Relaxed point defects in BaGe4O9 (P321)

Each is one defect in a periodic cell, named by the atoms that it adds and removes. Nearby atoms may have rearranged, and its site needn't be the most stable one. Unless it was free, the lattice is the bulk crystal's, which may come from another functional.

In in place of one Ge atom (Ba6Ge23InO54, charge -1), relaxed in r2SCAN:
84
Lattice="0 0 -9.5087 5.8248 -10.0889 0 -5.8248 -10.0889 0" pbc="T T T"
Ge 0.001 -13.454 -8.995
O -0.057 -8.262 -8.954
O 1.359 -6.013 -8.952
O -1.297 -5.911 -8.953
O -0.244 -18.478 -8.239
O 4.478 -11.154 -8.238
O -4.229 -10.728 -8.24
O 2.654 -9.045 -8.07
O -3.33 -7.866 -8.071
O 0.676 -3.273 -8.071
O -0.079 -15.002 -7.924
O 1.38 -12.753 -7.917
O -1.297 -12.611 -7.919
Ge 0.991 -8.611 -7.591
Ge -2.125 -6.642 -7.59
Ge 1.136 -4.93 -7.591
Ge 1.03 -18.295 -7.068
O 2.849 -15.23 -7.129
O -2.965 -15.029 -7.125
Ge -4.71 -11.922 -7.07
O 0.118 -10.097 -7.124
Ge 3.681 -10.143 -7.067
Ge 1.123 -15.206 -6.652
Ge -2.082 -13.547 -6.65
Ge 0.959 -11.605 -6.649
O -1.306 -7.564 -6.335
O 1.379 -7.441 -6.336
O -0.069 -5.179 -6.334
O 0.694 -16.832 -6.063
O -3.274 -12.361 -6.065
O 2.583 -11.166 -6.063
O -4.419 -9.418 -5.842
O 4.541 -9.21 -5.841
O -0.121 -1.554 -5.841
O -1.247 -14.326 -5.318
O 1.38 -14.094 -5.319
O -0.132 -11.935 -5.315
Ge 0.001 -6.729 -5.276
Ba -2.011 -10.087 -4.759
Ba 3.918 -6.79 -4.759
Ba -1.905 -3.307 -4.759
Ge 0.001 -0.002 -4.762
Ge 0 -13.453 -4.23
O -0.13 -8.246 -4.191
O 1.381 -6.085 -4.19
O -1.246 -5.855 -4.19
O -0.115 -18.625 -3.686
O 4.538 -10.969 -3.684
O -4.42 -10.766 -3.684
O 2.584 -9.016 -3.448
O -3.272 -7.822 -3.448
O 0.687 -3.347 -3.447
O -0.07 -15.005 -3.176
O 1.378 -12.741 -3.17
O -1.307 -12.618 -3.172
Ge 0.962 -8.578 -2.859
Ge -2.083 -6.635 -2.86
Ge 1.122 -4.971 -2.86
O 0.119 -10.083 -2.379
Ge 3.688 -10.04 -2.447
Ge -4.712 -8.264 -2.448
O -2.965 -5.151 -2.386
O 2.847 -4.947 -2.382
Ge 1.023 -1.878 -2.448
Ge 1.136 -15.254 -1.921
Ge -2.129 -13.536 -1.918
Ge 0.994 -11.569 -1.916
O -1.3 -7.568 -1.587
O 1.381 -7.434 -1.587
O -0.075 -5.179 -1.584
O 0.68 -16.913 -1.445
O -3.339 -12.313 -1.443
O 2.658 -11.134 -1.443
O -4.23 -9.466 -1.286
O 4.49 -9.021 -1.287
O -0.259 -1.692 -1.286
O -1.303 -14.265 -0.553
O 1.355 -14.174 -0.556
O -0.05 -11.917 -0.55
Ge 0.002 -6.728 -0.514
Ba -1.983 -10.089 -0.007
Ba 3.906 -6.765 -0.006
Ba -1.918 -3.33 -0.006
In 0.001 -0.001 -0.003

In in place of one Ge atom (Ba6Ge23InO54, charge +1), loosely relaxed in r2SCAN:
84
Lattice="0 0 -9.5087 5.8248 -10.0889 0 -5.8248 -10.0889 0" pbc="T T T"
Ge 0.102 -13.404 -9.069
O -1.345 -5.88 -8.918
O -0.138 -8.216 -8.826
O 1.344 -6.049 -8.781
O -0.197 -18.652 -8.558
O 4.538 -11.02 -8.49
O 1.571 -12.451 -8.445
O -4.456 -10.605 -8.399
O -0.826 -12.102 -8.086
O 2.583 -9.007 -8.082
O -3.27 -7.95 -8.094
O 0.839 -3.29 -8.049
Ge -2.103 -6.698 -7.573
O -0.087 -14.521 -7.49
Ge 0.963 -8.52 -7.485
Ge 1.257 -4.93 -7.422
Ge -4.814 -8.419 -7.295
Ge 3.618 -10.207 -7.214
Ge -4.686 -11.852 -7.149
Ge 0.846 -11.601 -7.03
O -3.011 -5.228 -7.046
O -2.889 -15.128 -6.877
O 0.157 -9.967 -6.831
In -1.83 -13.383 -6.736
Ge 1.122 -15.417 -6.589
O 0.41 -17.01 -6.456
O -3.156 -11.921 -6.305
O 2.545 -11.342 -6.333
O -1.288 -7.524 -6.262
O 1.387 -7.38 -6.215
O -0.031 -5.109 -6.216
O 4.5 -9.295 -5.981
O -4.468 -9.449 -5.912
O -0.136 -1.589 -5.927
O -0.063 -12.369 -5.653
Ge -0.003 -6.661 -5.168
O 1.269 -14.754 -4.957
Ba -1.994 -9.987 -4.907
Ba 3.764 -6.884 -4.893
Ba -1.867 -3.348 -4.856
Ge 5.773 -10.139 -4.848
O -1.611 -14.07 -4.604
Ge 0.199 -13.523 -4.245
O -0.136 -8.203 -4.098
O -1.319 -5.849 -4.131
O 1.365 -6.076 -4.008
O -0.229 -18.688 -3.762
O -1.69 -12.9 -3.656
O 4.524 -11.04 -3.731
O -4.435 -10.634 -3.642
O 1.444 -12.474 -3.489
O -3.282 -7.934 -3.361
O 2.597 -8.977 -3.339
O 0.805 -3.277 -3.319
Ge 0.963 -8.479 -2.764
Ge -2.116 -6.686 -2.817
O -0.151 -14.535 -2.684
Ge 1.23 -4.901 -2.707
Ge 3.717 -10.095 -2.491
Ge -4.805 -8.418 -2.526
Ge -4.581 -11.891 -2.395
O 2.773 -15.317 -2.322
O -2.893 -15.019 -2.173
O 0.156 -10.005 -2.227
Ge 1.064 -11.51 -2.063
Ge 1.106 -15.406 -1.753
Ge -1.834 -13.595 -1.829
O 0.425 -17.015 -1.671
O -2.982 -12.174 -1.59
O 2.706 -11.233 -1.489
O -1.254 -7.543 -1.547
O -0.011 -5.127 -1.472
O 1.407 -7.427 -1.432
O -0.202 -12.356 -1.168
O -4.398 -9.486 -1.185
O 4.594 -9.244 -1.239
O -0.001 -1.608 -1.145
Ge 0.007 -6.679 -0.411
O 1.332 -14.595 -0.232
O -1.417 -14.249 -0.207
Ba -1.963 -10.036 -0.086
Ba 3.784 -6.839 -0.057
Ba -1.836 -3.349 -0.054
Ge -0.018 -0.04 -0.088

In in place of one Ge atom (Ba6Ge23InO54, charge +3), loosely relaxed in r2SCAN:
84
Lattice="0 0 -9.5087 5.8248 -10.0889 0 -5.8248 -10.0889 0" pbc="T T T"
Ge 0.084 -13.639 -9.079
O 0.112 -8.215 -8.984
O 1.483 -5.976 -8.916
O -1.049 -5.771 -8.637
O -0.045 -18.626 -8.484
O -4.322 -10.694 -8.516
O 1 -12.316 -8.328
O 4.807 -11.064 -8.327
O 0.396 -3.266 -8.266
O 2.746 -9.027 -8.068
O -3.154 -7.904 -8.02
O -0.069 -14.916 -7.801
Ge 0.849 -4.88 -7.695
Ge 1.111 -8.478 -7.558
O -2.767 -13.355 -7.455
Ge -2.086 -6.591 -7.438
Ge 0.785 -1.761 -7.389
Ge 3.75 -10.205 -7.173
Ge -4.696 -8.344 -7.179
O 2.772 -15.252 -7.029
O 2.566 -4.511 -6.98
O 0.239 -9.895 -6.912
Ge 0.925 -11.531 -6.753
Ge 1.042 -15.335 -6.524
O -3.38 -12.38 -6.524
O 2.671 -11.424 -6.39
O 1.499 -7.241 -6.36
O 0.624 -17.026 -6.176
O -1.205 -7.458 -6.194
O -0.04 -5.023 -6.183
O -4.368 -9.591 -5.971
O 4.628 -9.373 -5.912
O -0.37 -12.179 -5.795
O -0.06 -1.71 -5.843
Ge 0.149 -6.608 -5.202
O -1.326 -14.653 -5.141
O 1.279 -14.311 -5.124
Ba -1.866 -9.98 -4.908
In -3.188 -13.847 -4.803
Ba 3.854 -13.48 -4.775
Ba 3.971 -7.048 -4.824
Ge 0.086 -0.154 -4.794
Ge -0.191 -13.427 -4.413
O 0.144 -8.185 -4.184
O 1.588 -5.769 -4.218
O -1.021 -5.826 -3.985
O -0.068 -18.789 -3.722
O 1.106 -12.261 -3.661
O 4.616 -11.095 -3.687
O -4.281 -10.808 -3.712
O -1.732 -12.63 -3.549
O -3.138 -7.899 -3.4
O 1.053 -3.365 -3.317
O 2.769 -9.007 -3.215
Ge 1.127 -8.505 -2.785
Ge -2.046 -6.609 -2.814
O -0.21 -14.423 -2.738
O 2.787 -15.212 -2.568
Ge 1.299 -5.095 -2.559
Ge -4.662 -8.307 -2.545
Ge 3.82 -10.22 -2.389
Ge -4.53 -11.91 -2.343
O -2.793 -14.949 -2.219
Ge 0.97 -11.513 -2.103
O 0.258 -9.869 -2.056
Ge 1.126 -15.257 -1.968
O 0.526 -16.904 -1.763
Ge -1.803 -13.414 -1.849
O 1.37 -7.072 -1.749
O 2.676 -11.376 -1.567
O -3.077 -12.179 -1.357
O -1.371 -7.376 -1.381
O -0.047 -5.004 -1.414
O -4.314 -9.403 -1.219
O -0.046 -1.512 -1.222
O -0.28 -12.265 -1.08
O 4.573 -9.277 -1.102
O 1.445 -14.4 -0.464
Ge 0.037 -6.619 -0.421
O -1.485 -14.161 -0.211
Ge -5.7 -10.043 -0.11
Ba -1.903 -9.946 -0.137
Ba -1.887 -3.308 -0.139
Ba -1.846 -16.838 -0.042

In in place of one Ge atom (Ba6Ge23InO54, atomic moments summing to 0.9 μB), relaxed in r2SCAN:
84
Lattice="0 0 -9.5087 5.8248 -10.0889 0 -5.8248 -10.0889 0" pbc="T T T"
Ge 0.001 -13.455 -8.99
O -0.053 -8.262 -8.96
O 1.356 -6.008 -8.959
O -1.3 -5.915 -8.961
O -0.26 -18.492 -8.216
O 4.495 -11.158 -8.221
O -4.235 -10.707 -8.217
O 2.655 -9.051 -8.079
O -3.338 -7.863 -8.08
O 0.683 -3.268 -8.08
O -0.085 -15.003 -7.918
O 1.383 -12.759 -7.912
O -1.295 -12.606 -7.915
Ge 0.988 -8.611 -7.594
Ge -2.123 -6.64 -7.595
Ge 1.138 -4.932 -7.594
Ge 1.038 -18.271 -7.066
O 2.845 -15.232 -7.13
O -2.965 -15.025 -7.125
Ge -4.695 -11.941 -7.066
O 0.121 -10.1 -7.125
Ge 3.657 -10.148 -7.068
Ge 1.122 -15.198 -6.65
Ge -2.073 -13.549 -6.648
Ge 0.953 -11.61 -6.647
O -1.308 -7.567 -6.343
O 1.381 -7.441 -6.343
O -0.072 -5.176 -6.342
O 0.691 -16.828 -6.056
O -3.269 -12.359 -6.058
O 2.582 -11.171 -6.057
O -4.424 -9.415 -5.845
O 4.542 -9.219 -5.843
O -0.113 -1.551 -5.841
O -1.246 -14.324 -5.311
O 1.379 -14.096 -5.312
O -0.129 -11.937 -5.308
Ge 0.001 -6.729 -5.285
Ba -1.979 -10.091 -4.755
Ba 3.901 -6.76 -4.758
Ba -1.917 -3.335 -4.761
Ge 0.003 -0.004 -4.761
Ge 0.001 -13.454 -4.223
O -0.132 -8.244 -4.198
O 1.379 -6.086 -4.197
O -1.245 -5.856 -4.198
O -0.106 -18.629 -3.683
O 4.538 -10.961 -3.679
O -4.426 -10.77 -3.679
O 2.58 -9.011 -3.457
O -3.266 -7.823 -3.455
O 0.687 -3.352 -3.456
O -0.073 -15.007 -3.168
O 1.382 -12.744 -3.163
O -1.308 -12.615 -3.165
Ge 0.954 -8.572 -2.862
Ge -2.074 -6.632 -2.863
Ge 1.12 -4.981 -2.862
Ge 1.036 -1.905 -2.451
O 0.122 -10.081 -2.379
Ge 3.66 -10.034 -2.449
Ge -4.695 -8.243 -2.449
O -2.964 -5.154 -2.386
O 2.843 -4.946 -2.381
Ge 1.138 -15.251 -1.918
Ge -2.127 -13.54 -1.916
Ge 0.99 -11.57 -1.914
O -1.297 -7.574 -1.594
O 1.383 -7.429 -1.593
O -0.082 -5.179 -1.591
O 0.687 -16.916 -1.435
O -3.343 -12.316 -1.434
O 2.658 -11.128 -1.434
O -4.237 -9.48 -1.302
O 4.504 -9.016 -1.306
O -0.268 -1.681 -1.307
O -1.305 -14.262 -0.548
O 1.354 -14.178 -0.549
O -0.045 -11.918 -0.544
Ge 0.002 -6.728 -0.518
Ba -1.949 -10.088 -0.009
In 5.822 -10.089 -0.003
Ba 3.886 -6.735 -0.005
Ba -1.936 -3.357 -0.002

In in place of one Ge atom (Ba6Ge23InO54, charge +2, atomic moments summing to 0.9 μB), loosely relaxed in r2SCAN:
84
Lattice="0 0 -9.5087 5.8248 -10.0889 0 -5.8248 -10.0889 0" pbc="T T T"
Ge 0.101 -13.392 -9.133
O -0.104 -8.184 -8.758
O 1.49 -6.05 -8.752
O -0.129 -18.659 -8.565
O -1.017 -5.729 -8.57
O 4.574 -11.012 -8.492
O -4.415 -10.677 -8.456
O 1.604 -12.582 -8.376
O -0.752 -12.007 -8.159
O -3.235 -7.849 -8.116
O 0.627 -3.3 -8.094
O 2.641 -8.964 -8.042
O -0.258 -14.568 -7.546
Ge -2.11 -6.627 -7.464
Ge 0.785 -4.981 -7.549
Ge 1.018 -8.518 -7.44
Ge -4.767 -8.372 -7.293
Ge -4.756 -11.879 -7.206
Ge 3.673 -10.193 -7.209
O 2.734 -15.261 -7.022
Ge 0.915 -11.594 -7.043
In -1.726 -13.221 -6.811
O 0.224 -9.966 -6.779
O 2.633 -4.929 -6.832
Ge 1.021 -15.363 -6.601
O 0.401 -16.995 -6.461
O -3.219 -11.998 -6.351
O 2.593 -11.328 -6.338
O 1.358 -7.342 -6.176
O -1.355 -7.49 -6.148
O -4.416 -9.455 -5.954
O 4.55 -9.28 -5.975
O -0.089 -5.075 -6.046
O -0.15 -1.586 -5.945
O -0.06 -12.405 -5.708
O -3.075 -14.509 -5.529
Ge -0.026 -6.683 -5.08
O 1.02 -14.729 -4.962
Ge 0 -0.058 -4.866
Ba -1.976 -10.048 -4.846
Ba 3.851 -6.969 -4.794
Ba -1.891 -3.328 -4.805
Ge 0.165 -13.382 -4.135
O -0.174 -8.219 -4.022
O -1.263 -5.819 -3.998
O 1.371 -6.188 -3.91
O -0.154 -18.698 -3.775
O 4.558 -11.026 -3.746
O -4.411 -10.673 -3.681
O -1.449 -12.773 -3.614
O 1.526 -12.424 -3.499
O 2.662 -8.967 -3.341
O -3.202 -7.954 -3.3
O 0.728 -3.31 -3.306
Ge 1.037 -8.459 -2.776
O -0.161 -14.59 -2.706
Ge -2.103 -6.665 -2.726
Ge 1.244 -4.905 -2.695
Ge 3.786 -10.093 -2.483
Ge -4.754 -8.428 -2.519
Ge -4.609 -11.909 -2.418
O 2.76 -15.285 -2.313
O -2.841 -14.986 -2.319
O 0.222 -9.966 -2.203
Ge 1.137 -11.459 -2.062
Ge -1.829 -13.521 -1.953
Ge 1.091 -15.417 -1.761
O 0.456 -17.043 -1.674
O -3.039 -12.185 -1.6
O 2.771 -11.203 -1.467
O 1.443 -7.463 -1.392
O 0.076 -5.125 -1.378
O -1.338 -7.414 -1.33
O -0.079 -12.338 -1.169
O -4.364 -9.516 -1.2
O 4.64 -9.208 -1.241
O -0.049 -1.581 -1.194
Ge 0.098 -6.691 -0.365
O -1.456 -14.148 -0.283
O 1.28 -14.675 -0.198
Ba -1.936 -10.005 -0.139
Ba 3.883 -6.823 -0.122
Ba -1.869 -3.316 -0.115
Ge 0.019 -0.041 -0.102

P in place of one O atom (Ba6Ge24O53P, charge -1), loosely relaxed in r2SCAN:
84
Lattice="0 0 -9.5087 5.8248 -10.0889 0 -5.8248 -10.0889 0" pbc="T T T"
Ge 5.801 -10.082 -9.478
Ba 3.886 -6.731 -9.462
Ba -1.998 -10.11 -9.431
Ge 0.007 -13.443 -9.066
O -1.374 -5.998 -8.986
O -0.02 -8.31 -8.933
O 1.305 -6.02 -8.939
O 4.497 -10.983 -8.463
O -0.19 -18.648 -8.356
O -4.459 -10.731 -8.366
O 0.564 -3.298 -8.153
O 0.016 -15.046 -8.114
O 1.379 -12.724 -7.989
O -1.311 -12.649 -8.004
O 2.712 -9.014 -8.014
O -3.306 -7.968 -8.04
Ge 1.047 -8.592 -7.562
Ge -2.163 -6.666 -7.572
Ge 1.165 -4.899 -7.586
O -2.879 -15.127 -7.317
O 2.751 -15.297 -7.17
Ge 1.015 -18.338 -7.105
O 0.172 -10.075 -7.075
Ge 3.81 -10.139 -7.07
Ge 1.008 -1.855 -7.102
Ge 1.001 -15.19 -6.65
Ge -2.038 -13.624 -6.704
Ge 1.026 -11.596 -6.688
O -0.089 -5.173 -6.365
O -1.306 -7.567 -6.318
O 1.391 -7.403 -6.31
O 0.558 -16.867 -6.188
O 2.688 -11.219 -6.161
O -0.387 -1.324 -6.036
O -4.443 -9.388 -5.811
O 4.519 -9.073 -5.836
O -0.87 -14.494 -5.633
P -3.492 -12.605 -5.454
O 1.536 -14.121 -5.336
O -0.035 -11.957 -5.342
Ge -0.006 -6.695 -5.275
Ba -1.854 -3.312 -4.784
Ba -1.918 -10.002 -4.705
Ge 5.77 -9.992 -4.748
Ba 3.863 -6.719 -4.741
Ge 0.115 -13.498 -4.308
O -0.028 -8.211 -4.182
O -1.316 -5.908 -4.191
O 1.326 -5.942 -4.198
O -0.197 -18.568 -3.601
O 4.559 -10.952 -3.635
O -4.487 -10.621 -3.598
O -0.003 -15.056 -3.263
O -1.283 -12.724 -3.322
O 2.684 -8.955 -3.32
O -3.306 -7.897 -3.292
O 1.433 -12.749 -3.206
O 0.459 -3.242 -3.179
Ge 1.008 -8.571 -2.818
Ge -2.078 -6.678 -2.805
Ge 1.043 -4.898 -2.819
O 0.182 -10.111 -2.456
Ge -4.802 -11.834 -2.357
Ge 3.734 -10.053 -2.359
O 2.768 -4.86 -2.376
Ge 1.031 -18.353 -2.347
O -2.955 -5.21 -2.313
Ge -2.108 -13.494 -1.98
Ge 1.128 -15.254 -1.93
Ge 1.026 -11.601 -1.941
O -1.253 -7.667 -1.597
O -0.153 -5.248 -1.581
O -3.246 -12.187 -1.514
O 1.409 -7.433 -1.543
O 0.624 -16.882 -1.385
O 2.677 -11.163 -1.419
O -4.421 -9.454 -1.092
O 4.591 -9.14 -1.117
O -0.178 -1.502 -1.101
O -1.265 -14.276 -0.662
O 1.372 -14.052 -0.677
O -0.102 -11.902 -0.629
Ge -0.01 -6.775 -0.483
Ba -1.908 -3.375 -0.02

P in place of one O atom (Ba6Ge24O53P, charge +1), loosely relaxed in r2SCAN:
84
Lattice="0 0 -9.5087 5.8248 -10.0889 0 -5.8248 -10.0889 0" pbc="T T T"
Ge -0.074 -13.226 -8.983
O -0.087 -8.333 -8.88
O 1.365 -6.119 -8.878
O -1.261 -5.928 -8.851
O -4.492 -10.683 -8.569
O -0.225 -18.683 -8.534
O 4.492 -11.032 -8.535
O -1.436 -11.948 -8.179
O -3.333 -7.913 -8.172
O 0.655 -3.417 -8.221
O 1.301 -12.507 -7.996
O 2.658 -8.943 -7.989
Ge -2.205 -6.668 -7.573
O -0.383 -14.463 -7.486
Ge 0.976 -8.553 -7.505
Ge 1.088 -5.024 -7.537
Ge -4.626 -11.997 -7.384
Ge 0.987 -18.434 -7.277
O 2.648 -15.267 -7.251
Ge 3.75 -10.142 -7.223
O 2.801 -5.201 -6.972
P -2.356 -11.912 -6.872
O 0.243 -9.971 -6.721
Ge 1.013 -15.273 -6.57
Ge 1.055 -11.538 -6.556
O 0.352 -16.906 -6.515
Ge -1.893 -14.046 -6.448
O 1.278 -7.3 -6.316
O -0.12 -5.071 -6.25
O 2.774 -11.247 -6.175
O -1.426 -7.458 -6.215
O 4.706 -9.276 -6.024
O 0.07 -1.612 -6.022
O -4.327 -9.384 -5.947
O -0.021 -12.202 -5.352
Ge -0.067 -6.617 -5.193
O 1.382 -14.465 -5.073
O -1.255 -14.655 -4.956
Ge -5.696 -10.149 -4.899
Ba 3.748 -7.039 -4.881
Ba -1.846 -3.311 -4.827
Ba -1.87 -9.942 -4.595
Ge 0.042 -13.595 -4.082
O -0.073 -8.136 -4.128
O 1.35 -5.98 -4.126
O -1.333 -5.801 -4.078
O -0.121 -18.674 -3.77
O 4.646 -11.007 -3.783
O -4.334 -10.79 -3.776
O 2.661 -9.034 -3.414
O -3.302 -7.812 -3.294
O 0.627 -3.292 -3.317
O 1.462 -12.785 -3.191
O -1.294 -12.628 -3.176
O -0.143 -14.92 -2.784
Ge 1.036 -8.545 -2.84
Ge 1.118 -4.912 -2.756
Ge -2.113 -6.594 -2.729
Ge 0.999 -18.357 -2.454
O 0.183 -10.08 -2.501
Ge 3.788 -10.128 -2.514
Ge -4.766 -11.867 -2.436
O 2.813 -4.896 -2.2
O 2.829 -15.275 -2.078
Ge 1.062 -11.551 -2.019
Ge -2.098 -13.49 -1.853
Ge 1.105 -15.326 -1.645
O -3.298 -12.205 -1.469
O 2.724 -11.174 -1.513
O -1.284 -7.59 -1.532
O 1.416 -7.489 -1.498
O -0.092 -5.226 -1.512
O 0.601 -17.007 -1.34
O -4.478 -9.565 -1.317
O 4.564 -9.157 -1.266
O -0.244 -1.544 -1.258
O -0.045 -11.903 -0.719
Ge 0.006 -6.774 -0.441
O -1.459 -14.1 -0.312
Ba -2.036 -9.932 -0.308
O 1.214 -14.353 -0.191
Ge 5.751 -10.114 -0.135
Ba 3.816 -6.789 -0.12
Ba -1.929 -3.388 -0.042

P in place of one O atom (Ba6Ge24O53P, charge +3), loosely relaxed in r2SCAN:
84
Lattice="0 0 -9.5087 5.8248 -10.0889 0 -5.8248 -10.0889 0" pbc="T T T"
Ge 5.552 -10.128 -9.373
O -0.002 -8.223 -9.06
Ge 0.096 -13.37 -9.04
O 1.284 -5.954 -9.029
O -1.417 -5.923 -9.001
O -4.51 -10.531 -8.54
O -0.253 -18.615 -8.423
O 4.42 -11.061 -8.295
O 0.705 -3.202 -8.303
O 2.564 -8.984 -8.12
O -3.275 -8.017 -8.044
O 1.436 -12.735 -7.926
O -1.189 -12.504 -7.849
O -0.221 -14.863 -7.678
Ge 1.121 -4.828 -7.7
Ge 0.909 -8.492 -7.583
Ge -2.146 -6.692 -7.614
Ge -4.091 -11.983 -7.535
O -2.956 -15.025 -7.279
Ge -4.803 -8.418 -7.202
O 2.769 -15.343 -7.073
Ge 3.51 -10.104 -7.133
O 0.09 -10.03 -7.112
Ge -1.658 -13.914 -6.887
Ge 0.881 -11.587 -6.695
Ge 1.089 -15.393 -6.541
O -1.139 -7.547 -6.45
O 1.457 -7.328 -6.376
O -0.046 -5.054 -6.405
O 0.544 -17.045 -6.236
O 2.527 -11.158 -6.096
O 4.54 -9.295 -5.952
O -4.467 -9.592 -5.9
O 0.207 -1.873 -5.51
O -0.101 -11.982 -5.3
Ge 0.08 -6.591 -5.334
O -1.441 -14.28 -5.198
O 1.234 -14.332 -5.174
Ge 5.736 -10.104 -4.854
Ba -1.794 -9.932 -4.905
Ba 3.857 -6.81 -4.789
Ba 3.693 -13.439 -4.698
P 1.407 -2.507 -4.629
O 0.034 -8.151 -4.269
O -1.262 -5.838 -4.284
O 1.413 -5.833 -4.27
Ge -0.1 -13.474 -4.165
O -4.181 -11.16 -3.772
O -0.091 -18.744 -3.706
O 4.631 -10.995 -3.661
O -3.228 -7.838 -3.56
O 2.745 -8.894 -3.279
O 0.757 -3.191 -3.282
O 1.334 -12.791 -3.158
O -1.365 -12.563 -3.116
O -0.233 -14.974 -2.999
Ge 1.039 -8.496 -2.885
Ge -2.079 -6.598 -2.934
Ge 1.125 -5.014 -2.755
Ge -4.639 -8.265 -2.561
O 2.786 -15.24 -2.494
Ge 3.78 -10.074 -2.411
O 0.217 -10.004 -2.404
O 2.797 -4.872 -2.194
Ge -4.542 -11.458 -1.993
Ge 1.046 -11.525 -1.98
Ge 1.108 -15.303 -1.902
Ge -2.081 -13.505 -1.813
O 1.321 -7.165 -1.752
O -4.203 -9.686 -1.576
O -1.332 -7.543 -1.649
O -0.227 -5.079 -1.638
O 0.754 -17.023 -1.474
O 2.735 -11.201 -1.505
O -3.208 -12.25 -1.163
O 4.627 -9.166 -1.147
O -0.212 -1.484 -1.087
O 0.037 -11.881 -0.592
Ge -0.085 -6.653 -0.553
O 1.352 -14.368 -0.428
O -1.288 -14.214 -0.413
Ba -1.843 -9.977 -0.09
Ba 3.782 -6.748 -0.102
Ba -1.931 -3.36 -0.006

P in place of one O atom (Ba6Ge24O53P, atomic moments summing to 0.5 μB), loosely relaxed in r2SCAN:
84
Lattice="0 0 -9.5087 5.8248 -10.0889 0 -5.8248 -10.0889 0" pbc="T T T"
Ba -1.924 -16.822 -9.465
Ba -1.992 -10.081 -9.489
Ge 5.801 -10.076 -9.493
Ge 0 -13.422 -9.069
O 1.338 -6.013 -8.968
O 0.002 -8.313 -8.945
O -1.315 -5.976 -8.94
O -0.168 -18.646 -8.375
O 4.536 -10.993 -8.428
O -4.439 -10.724 -8.38
O -0.033 -15.005 -8.074
O 0.578 -3.299 -8.142
O 1.362 -12.683 -8.005
O -1.342 -12.62 -8.014
O 2.711 -9.016 -8.005
O -3.286 -7.977 -8.048
Ge 1.046 -8.582 -7.557
Ge -2.163 -6.665 -7.572
Ge 1.124 -4.932 -7.608
O 2.737 -15.294 -7.206
O -2.943 -15.078 -7.227
Ge 1.033 -18.359 -7.116
Ge 3.79 -10.142 -7.066
Ge 0.951 -1.828 -7.143
O 0.169 -10.048 -7.028
Ge 1.008 -15.209 -6.656
Ge -1.989 -13.625 -6.712
Ge 1.013 -11.587 -6.679
O -1.307 -7.537 -6.3
O 1.383 -7.348 -6.346
O -0.085 -5.121 -6.333
O 0.577 -16.889 -6.196
O 2.673 -11.215 -6.141
O -0.385 -1.381 -6.002
O -4.421 -9.449 -5.848
O 4.553 -9.102 -5.845
O -0.908 -14.521 -5.598
O 1.505 -14.113 -5.354
P -3.546 -12.676 -5.43
O -0.11 -11.989 -5.386
Ge 0.003 -6.664 -5.268
Ge -0.034 -20.113 -4.749
Ba -1.862 -9.935 -4.72
Ba 3.87 -6.756 -4.726
Ba -1.897 -3.311 -4.718
Ge 0.085 -13.507 -4.308
O -0.002 -8.196 -4.196
O -1.299 -5.892 -4.171
O 1.346 -5.916 -4.209
O -4.436 -10.712 -3.668
O -0.157 -18.602 -3.612
O 4.59 -10.964 -3.615
O -1.338 -12.737 -3.35
O -0.009 -15.054 -3.253
O 2.699 -8.971 -3.324
O -3.287 -7.886 -3.298
O 1.4 -12.73 -3.229
O 0.492 -3.256 -3.189
Ge 1.026 -8.572 -2.83
Ge -2.073 -6.657 -2.793
Ge 1.051 -4.916 -2.798
O 0.181 -10.101 -2.47
Ge 1.052 -18.338 -2.353
Ge -4.797 -11.844 -2.351
Ge 3.742 -10.067 -2.354
O -2.962 -5.194 -2.311
O 2.771 -4.879 -2.344
Ge -2.119 -13.498 -1.971
Ge 1.122 -15.245 -1.921
Ge 1.02 -11.593 -1.947
O -1.272 -7.653 -1.576
O 1.406 -7.413 -1.571
O -0.165 -5.245 -1.574
O -3.253 -12.196 -1.49
O 0.631 -16.882 -1.384
O 2.675 -11.178 -1.425
O -4.425 -9.48 -1.133
O 4.579 -9.144 -1.108
O -0.182 -1.507 -1.101
O -1.257 -14.273 -0.659
O 1.366 -14.051 -0.662
O -0.12 -11.898 -0.649
Ge -0.004 -6.777 -0.489
Ba -1.927 -3.373 0.001
